Relaxed structures from a DFT study of B on As's site in GaAlAs2 (P-4m2)

They can include metastable forms and reference structures, such as a clean host or a free molecule. Learned potentials proposed many of the starting structures, and made any amorphous part.

A periodic cell (Al12As23BGa12, charge -2), relaxed in r2SCAN:
48
Lattice="-4.0142 -8.0284 -5.6691 4.0142 -8.0284 5.6691 -8.0284 4.0142 5.6691" pbc="T T T"
Al -5.724 -6.005 -3.032
Al -2.284 -6.013 -3.037
Al -2.021 -10.049 -2.814
As -6.002 -7.975 -1.476
As -2.012 -7.981 -1.482
As -6.002 -4.047 -1.469
As -2.018 -4.044 -1.478
As -1.944 -12.042 -1.38
Ga -3.98 -12.057 -0.002
Ga -7.995 -8.007 -0.021
Ga -4.003 -8.027 -0.03
Ga -0.026 -8.049 -0.014
Ga -8.018 -3.992 -0.041
Ga -4.009 -3.995 -0.026
Ga -0.025 -3.975 -0.02
Ga 0.016 -15.741 0.239
Ga 0.012 -12.34 0.245
B 0.009 -14.044 1.437
As 0.013 -10.073 1.406
As -4 -10.025 1.415
As -8.032 -6.002 1.417
As -4.02 -6.016 1.42
As 0.012 -6.011 1.402
As -8.081 -2.009 1.43
As -4.014 -1.987 1.413
As 0.005 -1.954 1.401
Al -1.977 -10.034 2.836
Al -2 -6.014 2.822
Al -6.047 -1.991 2.81
Al -1.987 -1.989 2.832
Al -5.999 -10.026 2.855
Al 2 -10 2.862
Al -6.031 -6.041 2.852
Al 2.006 -6.006 2.86
As -2.001 -8.015 4.244
As -6.024 -4.002 4.234
As -1.998 -4.008 4.244
As -6.016 0.012 4.238
As -6.066 -12.019 4.28
As -6.067 -8.033 4.283
As 2.073 -8 4.287
Ga -4.027 -8.039 5.66
Ga 0.029 -7.98 5.664
Ga -4.012 -4.007 5.674
As -4.003 -6.017 7.097
As 0.061 -6.005 7.133
As -4.005 -1.99 7.089
Al -1.98 -5.981 8.516

A periodic cell (Al12As23BGa12), relaxed in r2SCAN:
48
Lattice="-4.0142 -8.0284 -5.6691 4.0142 -8.0284 5.6691 -8.0284 4.0142 5.6691" pbc="T T T"
Al -2.49 -5.852 -3.28
Al -5.869 -5.979 -3.029
As -6.008 -7.964 -1.484
As -2.082 -7.874 -1.529
As -2.093 -4.076 -1.52
As -6.017 -4.04 -1.467
As -1.634 -12.725 -0.643
Ga -8.04 -3.979 -0.066
Ga -4.036 -8.032 -0.023
Ga -4.035 -4.013 -0.018
Ga -0.055 -4.023 -0.037
Ga -0.034 -15.738 0.092
Ga -3.943 -12.166 0.182
B -0.368 -13.893 1.079
As -3.966 -10.033 1.413
As 0.033 -9.912 1.435
As -7.992 -6.029 1.387
As -3.988 -6.021 1.418
As -8.173 -2.003 1.395
As -4.047 -2.032 1.44
As -0.071 -1.942 1.353
As 0.064 -5.965 1.486
Al -10.059 -5.691 2.585
Al -5.977 -10.041 2.829
Al -1.976 -10.033 2.847
Al -5.992 -5.989 2.836
Al -1.975 -6.015 2.848
Al -6.112 -2.004 2.803
Al -2.014 -2 2.87
As -5.895 -8.007 4.206
As -1.942 -8.027 4.241
As -5.99 -3.985 4.236
As -6.082 -12.019 4.265
As 2.037 -8.146 4.302
As -1.892 -4.022 4.279
As -6.071 -0.026 4.251
Ga -3.923 -8.034 5.648
Ga -8.027 -3.909 5.609
Ga -4.015 -0.006 5.616
Ga 0.022 -8.042 5.708
Ga -3.954 -3.997 5.682
Ga -7.589 -7.964 5.925
As -4.011 -6.026 7.075
As -3.98 -1.98 7.096
As -0.068 -6.119 7.237
Al -6.006 -6.033 8.512
Al -2.083 -6.027 8.575
Al -5.922 -2.116 8.625

A periodic cell (Al12As23BGa12, charge -1, atomic moments summing to 0.6 μB), relaxed in r2SCAN:
48
Lattice="-4.0142 -8.0284 -5.6691 4.0142 -8.0284 5.6691 -8.0284 4.0142 5.6691" pbc="T T T"
Al -5.739 -6.013 -3.031
Al -2.27 -6.021 -3.039
Al -2.012 -10.05 -2.821
As -6.003 -7.98 -1.469
As -2.012 -7.989 -1.473
As -6.005 -4.051 -1.464
As -2.019 -4.044 -1.472
As -1.954 -12.058 -1.384
Ga -7.996 -8.01 -0.025
Ga -4.004 -8.031 -0.033
Ga -8.017 -3.995 -0.042
Ga -4.012 -4.008 -0.03
Ga 0.016 -15.735 0.2
Ga 0.007 -12.361 0.199
As 0.012 -10.088 1.413
As -3.998 -10.037 1.407
As -8.031 -6.007 1.417
As -4.025 -6.025 1.422
As 0.007 -6.017 1.4
As -8.078 -2.01 1.435
As -4.019 -1.994 1.411
As 0.005 -1.949 1.411
B 0.006 -14.044 1.456
Al -5.995 -10.029 2.839
Al -1.984 -10.043 2.828
Al 2.01 -10.008 2.849
Al -6.034 -6.044 2.845
Al -2.005 -6.017 2.812
Al 2.007 -6.013 2.836
Al -6.045 -1.997 2.808
Al -1.996 -1.988 2.826
As -2.003 -8.019 4.24
As -6.02 -4.008 4.236
As -1.996 -4.012 4.238
As -6.014 0.01 4.241
As -6.063 -12.018 4.282
As -6.067 -8.042 4.284
As 2.064 -7.998 4.29
Ga -8.047 -4.042 5.637
Ga -8.048 0.036 5.633
Ga -4.024 -8.047 5.651
Ga 0.018 -7.988 5.656
Ga -4.005 -4.011 5.662
Ga 0.025 -4.041 5.658
As -4 -6.021 7.092
As 0.056 -6.012 7.136
As -4 -1.997 7.084
Al -1.984 -5.988 8.509

A periodic cell (Al24As47BGa24, charge -1, atomic moments summing to 0.6 μB), relaxed in r2SCAN:
96
Lattice="8.0284 0 -11.3381 4.0142 12.0426 -5.6691 8.0284 4.0142 11.3381" pbc="T T T"
Al 10.06 10.041 -14.165
Al 10.018 5.986 -14.132
As 10.079 12.091 -12.809
As 14.044 12.071 -12.774
As 10.036 8.019 -12.749
Ga 8.026 7.993 -11.32
Ga 12.043 8.014 -11.322
Ga 12.048 12.034 -11.347
Ga 8.032 0.295 -11.132
Ga 7.944 3.728 -11.113
B 8.077 1.994 -9.926
As 8.02 5.96 -9.929
As 12.043 6.01 -9.903
As 8.038 10.038 -9.922
As 12.042 10.035 -9.905
As 16.066 14.052 -9.897
Al 6.319 2.042 -8.676
Al 9.752 1.988 -8.625
Al 6.039 6.025 -8.492
Al 10.013 5.999 -8.499
Al 10.031 10.033 -8.495
Al 14.048 10.029 -8.491
Al 6.023 10.066 -8.482
Al 14.049 14.05 -8.496
As 6.043 3.979 -7.128
As 10.024 3.972 -7.116
As 6.017 8.036 -7.083
As 10.029 8.02 -7.087
As 14.053 8.019 -7.081
As 10.031 12.042 -7.077
As 14.049 12.041 -7.077
As 5.988 12.054 -7.05
Ga 4.046 0.017 -5.696
Ga 4.028 4.009 -5.689
Ga 8.031 4.026 -5.689
Ga 12.021 3.998 -5.679
Ga 8.023 8.036 -5.659
Ga 12.035 8.025 -5.662
Ga 12.04 12.04 -5.654
Ga 16.062 12.049 -5.652
Ga 8.006 12.066 -5.66
Ga 4.013 8.067 -5.639
As 4.016 10.097 -4.26
As 4.022 2.008 -4.245
As 8.034 2.013 -4.245
As 4.002 6.011 -4.238
As 8.011 6.022 -4.237
As 12.031 6.014 -4.247
As 8.023 10.041 -4.238
As 12.045 10.031 -4.228
As 16.06 10.033 -4.234
As 12.024 14.048 -4.228
As 16.062 14.058 -4.233
Al 2.008 2.004 -2.805
Al 6.031 2.003 -2.83
Al 6.005 6.015 -2.823
Al 10.023 6.015 -2.833
Al 14.033 6.008 -2.815
Al 6.001 10.045 -2.825
Al 10.025 10.029 -2.828
Al 14.056 10.006 -2.808
Al 14.05 14.041 -2.828
As 1.939 3.981 -1.355
As 6.008 4.006 -1.407
As 10.039 4.014 -1.405
As 14.103 4.026 -1.377
As 6.016 8.028 -1.414
As 10.031 8.021 -1.412
As 14.075 8.008 -1.391
As 10.031 12.041 -1.416
As 14.046 12.031 -1.412
Ga 3.98 3.987 0.008
Ga 8.024 4.007 0.008
Ga 12.073 4.034 -0.001
Ga 8.024 8.024 0.008
Ga 12.051 8.007 -0.002
Ga 12.036 12.036 0.012
Ga 8.011 12.053 -0.007
As 8.054 6.02 1.433
As 12.139 6.025 1.449
As 8.023 10.043 1.428
As 12.048 10.03 1.431
As 12.049 14.051 1.433
As 3.932 2.007 1.459
Al 5.974 2.002 2.836
Al 6.029 6.01 2.838
Al 10.089 6.019 2.829
Al 10.038 10.042 2.836
Al 10.051 14.076 2.865
As 10.046 4.013 4.247
As 10.038 8.026 4.244
As 6.02 4.007 4.256
As 10.039 12.048 4.26
Ga 8.031 4.02 5.678
Ga 8.031 8.018 5.684
As 8.03 6.019 7.107

A periodic cell (Al24As47BGa24, charge -2), relaxed in r2SCAN:
96
Lattice="8.0284 0 -11.3381 4.0142 12.0426 -5.6691 8.0284 4.0142 11.3381" pbc="T T T"
Al 10.064 10.039 -14.165
As 10.03 8.019 -12.757
As 10.051 12.083 -12.81
As 14.041 12.089 -12.802
Ga 8.068 12.043 -11.361
Ga 12.043 12.028 -11.376
Ga 8.03 7.984 -11.313
Ga 12.036 8.011 -11.332
Ga 8.034 0.32 -11.103
Ga 8.033 3.688 -11.104
B 8.032 2.005 -9.892
As 8.029 5.95 -9.941
As 12.031 5.998 -9.917
As 8.02 10.031 -9.922
As 12.041 10.032 -9.92
As 16.067 14.048 -9.906
Al 6.312 2.004 -8.698
Al 9.752 2.004 -8.699
Al 6.055 6.014 -8.494
Al 10.007 6.003 -8.5
Al 10.029 10.035 -8.509
Al 14.047 10.03 -8.504
Al 6.019 10.066 -8.477
As 6.036 3.968 -7.142
As 10.028 3.964 -7.137
As 6.016 8.035 -7.087
As 10.031 8.026 -7.093
As 14.054 8.022 -7.086
As 10.034 12.04 -7.088
As 14.056 12.041 -7.088
As 5.966 12.053 -7.049
Ga 4.051 4.008 -5.696
Ga 8.03 4.016 -5.71
Ga 12.014 3.999 -5.693
Ga 8.022 8.035 -5.664
Ga 12.034 8.023 -5.666
Ga 12.042 12.035 -5.665
Ga 16.066 12.045 -5.655
Ga 8.002 12.071 -5.678
Ga 4.018 8.066 -5.64
As 4.017 2.005 -4.257
As 8.029 2.002 -4.267
As 4.005 6.017 -4.251
As 8.024 6.013 -4.253
As 12.039 6.008 -4.255
As 4.015 10.1 -4.267
As 8.015 10.047 -4.248
As 12.055 10.027 -4.23
As 16.061 10.029 -4.236
As 12.032 14.044 -4.238
As 16.067 14.061 -4.243
Al 2.03 2.004 -2.802
Al 6.028 2.002 -2.845
Al 10.03 2.007 -2.844
Al 2.008 5.984 -2.803
Al 6.014 6.016 -2.839
Al 10.03 6.021 -2.839
Al 14.035 6.016 -2.806
Al 5.994 10.05 -2.828
Al 10.025 10.03 -2.837
Al 14.063 9.998 -2.797
Al 14.055 14.048 -2.834
As 1.951 3.996 -1.378
As 6.019 4.009 -1.422
As 10.041 4.012 -1.421
As 14.107 4.03 -1.374
As 6.017 8.026 -1.422
As 10.042 8.026 -1.414
As 14.104 8.006 -1.377
As 10.035 12.04 -1.421
As 14.051 12.039 -1.418
Ga 3.989 3.977 -0.012
Ga 8.028 4.008 -0.004
Ga 12.072 4.041 -0.006
Ga 8.026 8.023 -0.001
Ga 12.073 7.996 -0.001
Ga 12.042 12.034 0.012
Ga 8.002 12.055 -0.023
As 8.041 6.016 1.43
As 8.025 10.043 1.417
As 12.057 10.021 1.428
As 12.043 14.051 1.429
As 3.952 2.004 1.453
As 12.112 6.016 1.456
Al 5.983 2.002 2.822
Al 6.015 6.015 2.827
Al 10.079 6.019 2.822
Al 10.042 10.039 2.829
Al 10.045 14.085 2.867
As 6.021 4.009 4.245
As 10.04 8.028 4.244
As 10.042 4.016 4.25
As 10.041 12.046 4.25
Ga 8.029 4.021 5.676
Ga 8.038 8.015 5.683
As 8.034 6.016 7.117

A periodic cell (Al12As23BGa12, charge -1, net moment 1 μB), relaxed in HSE06:
48
Lattice="-4.0142 -8.0284 -5.6691 4.0142 -8.0284 5.6691 -8.0284 4.0142 5.6691" pbc="T T T"
Al -5.741 -6.013 -3.027
Al -2.268 -6.022 -3.034
Al -2.015 -10.045 -2.819
As -6.009 -7.98 -1.468
As -2.015 -7.987 -1.47
As -6.014 -4.05 -1.466
As -2.016 -4.049 -1.464
As -1.95 -12.055 -1.388
Ga -8.003 -8.011 -0.026
Ga -4.009 -8.043 -0.033
Ga -8.016 -3.993 -0.034
Ga -4.018 -3.991 -0.033
Ga 0.017 -15.727 0.186
Ga 0.007 -12.367 0.187
As 0.021 -10.09 1.398
As -3.994 -10.045 1.415
As -8.036 -6.011 1.418
As -4.022 -6.02 1.401
As 0.001 -6.017 1.408
As -8.079 -2.006 1.441
As -4.011 -1.989 1.423
As 0.011 -1.939 1.399
B 0.006 -14.043 1.462
Al -5.993 -10.032 2.845
Al -1.971 -10.044 2.825
Al -6.028 -6.044 2.835
Al -2.014 -6.02 2.816
Al 2.006 -6.013 2.838
Al -6.045 -2 2.811
Al -1.983 -1.987 2.829
Al 2.005 -10.017 2.855
As -1.999 -8.024 4.242
As -6.017 -4.017 4.235
As -2.001 -4.012 4.238
As -6.018 0.015 4.232
As -6.06 -12.023 4.285
As -6.068 -8.037 4.281
As 2.064 -8.002 4.287
Ga -8.048 -4.036 5.634
Ga -8.045 0.034 5.634
Ga -4.025 -8.048 5.653
Ga 0.022 -7.99 5.66
Ga -4.008 -4.01 5.67
Ga 0.026 -4.039 5.655
As -4.009 -6.025 7.097
As 0.06 -6.01 7.133
As -3.999 -1.993 7.09
Al -1.984 -5.986 8.502

A periodic cell (Al12As23BGa12, charge -2), relaxed in HSE06:
48
Lattice="-4.0142 -8.0284 -5.6691 4.0142 -8.0284 5.6691 -8.0284 4.0142 5.6691" pbc="T T T"
Al -5.723 -6.008 -3.032
Al -2.285 -6.012 -3.036
Al -2.023 -10.047 -2.811
As -6.007 -7.973 -1.471
As -2.014 -7.978 -1.481
As -6.01 -4.049 -1.475
As -2.011 -4.047 -1.476
As -1.938 -12.044 -1.385
Ga -3.98 -12.06 -0.009
Ga -8.003 -8.009 -0.024
Ga -4.005 -8.041 -0.031
Ga -0.028 -8.042 -0.016
Ga -8.015 -3.986 -0.035
Ga -4.012 -3.982 -0.036
Ga -0.024 -3.979 -0.015
Ga 0.014 -15.738 0.24
Ga 0.008 -12.34 0.246
B 0.009 -14.042 1.437
As 0.021 -10.069 1.392
As -3.994 -10.038 1.423
As -8.036 -6.004 1.415
As -4.019 -6.011 1.398
As 0.005 -6.011 1.409
As -8.08 -2.002 1.44
As -4.005 -1.987 1.423
As 0.013 -1.951 1.392
Al -1.963 -10.034 2.834
Al -6.026 -6.041 2.841
Al -2.01 -6.014 2.823
Al -6.043 -1.995 2.814
Al -1.973 -1.985 2.834
Al -5.994 -10.027 2.865
Al 1.991 -10.003 2.869
Al 2.003 -6.009 2.861
As -1.999 -8.017 4.245
As -6.022 -4.01 4.236
As -2.004 -4.005 4.243
As -6.024 0.018 4.23
As -6.065 -12.025 4.286
As -6.076 -8.025 4.284
As 2.077 -8.002 4.288
Ga -4.03 -8.04 5.658
Ga 0.032 -7.984 5.663
Ga -4.012 -4.008 5.682
As -4.016 -6.024 7.103
As 0.065 -6.006 7.13
As -4 -1.987 7.098
Al -1.981 -5.977 8.508

A periodic cell (Al12As23BGa12), relaxed in HSE06:
48
Lattice="-4.0142 -8.0284 -5.6691 4.0142 -8.0284 5.6691 -8.0284 4.0142 5.6691" pbc="T T T"
Al -5.741 -6.016 -3.031
Al -2.255 -6.027 -3.039
As -6 -7.985 -1.464
As -2.007 -7.998 -1.462
As -6.003 -4.053 -1.456
As -2.014 -4.047 -1.46
As -1.952 -12.066 -1.384
Ga -7.992 -8.015 -0.032
Ga -4.002 -8.035 -0.039
Ga -8.008 -4 -0.042
Ga -4.01 -4.009 -0.031
Ga 0.024 -15.723 0.159
Ga 0.014 -12.377 0.161
As 0.025 -10.104 1.414
As -3.989 -10.044 1.407
As -8.021 -6.016 1.419
As -4.021 -6.031 1.422
As 0.009 -6.022 1.405
As -8.072 -2.015 1.446
As -4.012 -1.995 1.417
As 0.012 -1.941 1.412
B 0.012 -14.051 1.476
Al -1.976 -10.05 2.818
Al -5.986 -10.035 2.826
Al -6.025 -6.05 2.84
Al -10.027 -6.035 2.837
Al -2.003 -6.024 2.807
Al -6.038 -2.005 2.805
Al -1.99 -1.991 2.821
As -1.992 -8.027 4.243
As -6.009 -4.019 4.239
As -1.986 -4.019 4.239
As -6.007 0.005 4.242
As -6.053 -12.019 4.288
As -6.053 -8.054 4.29
As 2.066 -8.001 4.29
Ga -4.01 -8.057 5.648
Ga -8.035 -4.045 5.623
Ga -8.037 0.033 5.621
Ga 0.024 -7.994 5.653
Ga -3.995 -4.011 5.654
Ga 0.03 -4.046 5.652
As -3.986 -6.024 7.092
As 0.063 -6.016 7.141
As -3.991 -2.002 7.084
Al -6.001 -6.006 8.507
Al -1.977 -5.994 8.504
Al -6.013 -2.003 8.489

A periodic cell (Al12As23BGa12), relaxed in HSE06:
48
Lattice="-4.0142 -8.0284 -5.6691 4.0142 -8.0284 5.6691 -8.0284 4.0142 5.6691" pbc="T T T"
Al -2.484 -5.859 -3.277
Al -5.867 -5.981 -3.036
As -6.018 -7.961 -1.486
As -2.071 -7.857 -1.521
As -6.024 -4.053 -1.466
As -2.081 -4.102 -1.519
As -1.643 -12.719 -0.655
Ga -8.04 -3.968 -0.062
Ga -4.041 -8.04 -0.034
Ga -4.033 -4.003 -0.026
Ga -0.055 -4.036 -0.034
Ga -0.045 -15.742 0.086
Ga -3.946 -12.161 0.188
B -0.363 -13.896 1.075
As -0.061 -1.947 1.337
As -3.965 -10.031 1.419
As 0.029 -9.904 1.434
As -7.992 -6.017 1.391
As -3.985 -6.021 1.397
As -8.176 -1.993 1.405
As 0.06 -5.97 1.502
As -4.042 -2.034 1.455
Al -10.063 -5.666 2.582
Al -5.976 -10.053 2.835
Al -5.982 -5.991 2.832
Al -6.114 -1.999 2.805
Al 2.012 -10.064 2.851
Al -1.975 -10.04 2.853
Al -1.986 -6.007 2.85
Al -1.998 -1.996 2.867
As -5.895 -8.011 4.206
As -1.936 -8.024 4.234
As -5.982 -3.985 4.233
As -6.085 -12.031 4.275
As 2.028 -8.151 4.294
As -1.888 -4.013 4.281
As -6.073 -0.02 4.252
Ga -3.919 -8.034 5.647
Ga -8.017 -3.9 5.61
Ga -4.018 0.001 5.619
Ga 0.022 -8.047 5.712
Ga -3.95 -4.002 5.683
Ga -7.599 -7.962 5.92
As -4.027 -6.032 7.078
As -3.977 -1.978 7.094
As -0.065 -6.119 7.239
Al -2.087 -6.025 8.568
Al -5.918 -2.12 8.625

A periodic cell (Al12As23BGa12, charge -1, net moment 1 μB), relaxed in DD-RSH-CAM:
48
Lattice="-4.0142 -8.0284 -5.6691 4.0142 -8.0284 5.6691 -8.0284 4.0142 5.6691" pbc="T T T"
Al -5.741 -6.014 -3.024
Al -2.266 -6.022 -3.034
Al -2.019 -10.045 -2.814
As -6.006 -7.981 -1.473
As -2.018 -7.984 -1.476
As -2.012 -4.054 -1.469
As -6.017 -4.048 -1.474
As -1.946 -12.057 -1.393
Ga -8.004 -8.007 -0.029
Ga -4.008 -8.048 -0.03
Ga -8.015 -3.997 -0.03
Ga -4.019 -3.988 -0.036
Ga 0.016 -15.726 0.185
Ga 0.007 -12.366 0.186
As 0.025 -10.089 1.395
As -3.998 -10.049 1.426
As -8.04 -6.013 1.429
As -4.02 -6.018 1.401
As -0.002 -6.02 1.418
As -8.08 -2.003 1.444
As -4.014 -1.992 1.434
As 0.014 -1.936 1.399
B 0.006 -14.042 1.47
Al -5.997 -10.033 2.85
Al -1.967 -10.044 2.821
Al -6.026 -6.042 2.832
Al -2.017 -6.021 2.819
Al 2.009 -6.012 2.836
Al -6.049 -2.001 2.814
Al -1.979 -1.985 2.826
Al 2.001 -10.019 2.859
As -1.996 -8.027 4.238
As -6.013 -4.019 4.231
As -2.003 -4.009 4.231
As -6.021 0.018 4.224
As -6.06 -12.028 4.283
As -6.074 -8.032 4.274
As 2.064 -8 4.281
Ga -4.027 -8.046 5.65
Ga -8.048 -4.033 5.63
Ga -8.044 0.03 5.636
Ga 0.023 -7.993 5.663
Ga -4.006 -4.013 5.673
Ga 0.026 -4.037 5.652
As -4.013 -6.029 7.108
As 0.064 -6.006 7.136
As -3.996 -1.99 7.091
Al -1.981 -5.985 8.499

A periodic cell (Al12As23BGa12, charge -2), relaxed in DD-RSH-CAM:
48
Lattice="-4.0142 -8.0284 -5.6691 4.0142 -8.0284 5.6691 -8.0284 4.0142 5.6691" pbc="T T T"
Al -5.721 -6.006 -3.031
Al -2.286 -6.012 -3.036
Al -2.021 -10.048 -2.813
As -6.006 -7.973 -1.481
As -2.014 -7.978 -1.489
As -6.006 -4.047 -1.48
As -2.013 -4.046 -1.484
As -1.937 -12.042 -1.387
Ga -3.98 -12.061 -0.004
Ga -7.999 -8.007 -0.023
Ga -4.005 -8.036 -0.033
Ga -0.029 -8.043 -0.017
Ga -8.016 -3.988 -0.04
Ga -4.011 -3.989 -0.033
Ga -0.026 -3.977 -0.017
Ga 0.013 -15.741 0.241
Ga 0.008 -12.338 0.245
B 0.009 -14.041 1.442
As 0.019 -10.07 1.4
As -3.998 -10.033 1.424
As -8.032 -6.002 1.42
As -4.021 -6.015 1.413
As 0.009 -6.011 1.411
As -8.083 -2.007 1.443
As -4.009 -1.988 1.423
As 0.01 -1.951 1.4
Al -1.968 -10.033 2.833
Al -6.028 -6.041 2.847
Al -2.006 -6.014 2.822
Al -6.045 -1.992 2.81
Al -1.979 -1.987 2.833
Al -5.997 -10.027 2.862
Al 1.997 -10.003 2.864
Al 2.005 -6.008 2.863
As -2.001 -8.017 4.239
As -6.024 -4.004 4.229
As -2.001 -4.006 4.238
As -6.021 0.014 4.23
As -6.07 -12.023 4.28
As -6.075 -8.028 4.28
As 2.077 -8.004 4.284
Ga -4.029 -8.04 5.662
Ga 0.03 -7.982 5.663
Ga -4.013 -4.007 5.678
As -4.006 -6.02 7.107
As 0.065 -6.007 7.142
As -4.003 -1.987 7.099
Al -1.978 -5.98 8.514

A periodic cell (Al12As23BGa12), relaxed in DD-RSH-CAM:
48
Lattice="-4.0142 -8.0284 -5.6691 4.0142 -8.0284 5.6691 -8.0284 4.0142 5.6691" pbc="T T T"
Al -5.741 -6.016 -3.028
Al -2.254 -6.027 -3.038
Al -2.003 -10.048 -2.828
As -5.998 -7.987 -1.468
As -2.009 -7.995 -1.469
As -6.006 -4.051 -1.464
As -2.011 -4.051 -1.465
As -1.948 -12.068 -1.39
Ga -7.993 -8.011 -0.035
Ga -4.001 -8.039 -0.036
Ga -8.008 -4.003 -0.038
Ga -4.011 -4.006 -0.034
Ga 0.023 -15.721 0.157
Ga 0.014 -12.377 0.161
As 0.028 -10.103 1.411
As -3.992 -10.048 1.418
As -8.025 -6.018 1.43
As -4.02 -6.029 1.422
As 0.007 -6.025 1.414
As -8.073 -2.012 1.45
As -4.015 -1.998 1.427
As 0.015 -1.937 1.411
B 0.012 -14.05 1.485
Al -5.989 -10.036 2.831
Al -1.971 -10.05 2.814
Al -6.023 -6.048 2.837
Al -2.007 -6.024 2.81
Al -6.041 -2.006 2.809
Al -1.986 -1.989 2.818
As -1.989 -8.03 4.238
As -6.005 -4.021 4.235
As -1.988 -4.016 4.23
As -6.01 0.008 4.234
As -6.053 -12.023 4.285
As -6.059 -8.049 4.283
As 2.065 -8 4.283
Ga -4.012 -8.055 5.644
Ga -8.035 -4.043 5.62
Ga 0.029 -4.044 5.649
Ga -8.036 0.03 5.624
Ga 0.025 -7.996 5.656
Ga -3.993 -4.015 5.657
As -3.989 -6.028 7.103
As 0.068 -6.013 7.145
As -3.988 -1.999 7.085
Al -6.005 -6.008 8.51
Al -1.974 -5.994 8.501
Al -6.01 -2.003 8.486

A periodic cell (Al12As23BGa12), relaxed in DD-RSH-CAM:
48
Lattice="-4.0142 -8.0284 -5.6691 4.0142 -8.0284 5.6691 -8.0284 4.0142 5.6691" pbc="T T T"
Al -2.479 -5.863 -3.272
Al -5.869 -5.976 -3.035
As -6.012 -7.957 -1.495
As -2.075 -7.861 -1.534
As -2.081 -4.098 -1.525
As -6.024 -4.046 -1.473
As -1.642 -12.712 -0.671
Ga -8.04 -3.976 -0.061
Ga -4.039 -8.036 -0.031
Ga -4.034 -4.008 -0.026
Ga -0.055 -4.031 -0.033
Ga -0.042 -15.745 0.09
Ga -3.945 -12.161 0.178
B -0.36 -13.896 1.087
As -3.968 -10.033 1.417
As 0.025 -9.903 1.437
As -7.992 -6.024 1.401
As -3.984 -6.02 1.412
As -8.176 -1.999 1.41
As -0.064 -1.945 1.352
As 0.064 -5.967 1.504
As -4.043 -2.034 1.453
Al -10.061 -5.694 2.598
Al -5.978 -10.052 2.831
Al 2.013 -10.062 2.846
Al -1.979 -10.036 2.849
Al -5.984 -5.989 2.835
Al -6.112 -2.002 2.802
Al -1.981 -6.011 2.85
Al -2.006 -1.995 2.869
As -5.894 -8.012 4.196
As -1.939 -8.025 4.233
As -5.984 -3.983 4.231
As -6.072 -0.027 4.248
As -6.085 -12.029 4.269
As 2.033 -8.153 4.29
As -1.888 -4.015 4.273
Ga -8.023 -3.898 5.609
Ga -4.014 0.002 5.615
Ga -3.922 -8.033 5.651
Ga 0.024 -8.041 5.711
Ga -3.95 -3.996 5.681
Ga -7.594 -7.962 5.922
As -4.023 -6.026 7.082
As -3.979 -1.974 7.099
As -0.068 -6.114 7.246
Al -2.089 -6.028 8.573
Al -5.92 -2.119 8.624
